Relaxed crystal structures

LiLaSi (P63/mmc), relaxed in r2SCAN:
{"group": "P6_3/mmc", "cell": {"a": 4.535, "c": 7.873}, "sites": [["La", "2a", 0, 0, 0], ["Li", "2d", "1/3", "2/3", 0.75], ["Si", "2c", "1/3", "2/3", 0.25]]}

LiBa2AlSi2 (Pmm2), relaxed in r2SCAN:
{"group": "Pmm2", "cell": {"a": 4.351, "b": 4.969, "c": 7.875}, "sites": [["Ba", "1c", 0.5, 0, 0.17], ["Ba", "1a", 0, 0, 0.6652], ["Al", "1b", 0, 0.5, 0.0058], ["Si", "1b", 0, 0.5, 0.319], ["Li", "1d", 0.5, 0.5, 0.5], ["Si", "1d", 0.5, 0.5, 0.8372]]}

LiBa2AlSi2 (Imm2), relaxed in r2SCAN:
{"group": "Imm2", "cell": {"a": 4.394, "b": 9.779, "c": 7.922}, "sites": [["Ba", "4d", 0, 0.2427, 0.667], ["Al", "2a", 0, 0, 0.0122], ["Si", "2a", 0, 0, 0.3194], ["Li", "2b", 0, 0.5, -0.0061], ["Si", "2b", 0, 0.5, 0.3449]]}

BaCdSi (P-6m2), relaxed in PBEsol:
{"group": "P-6m2", "cell": {"a": 4.532, "c": 4.85}, "sites": [["Ba", "1a", 0, 0, 0], ["Cd", "1f", "2/3", "1/3", 0.5], ["Si", "1d", "1/3", "2/3", 0.5]]}
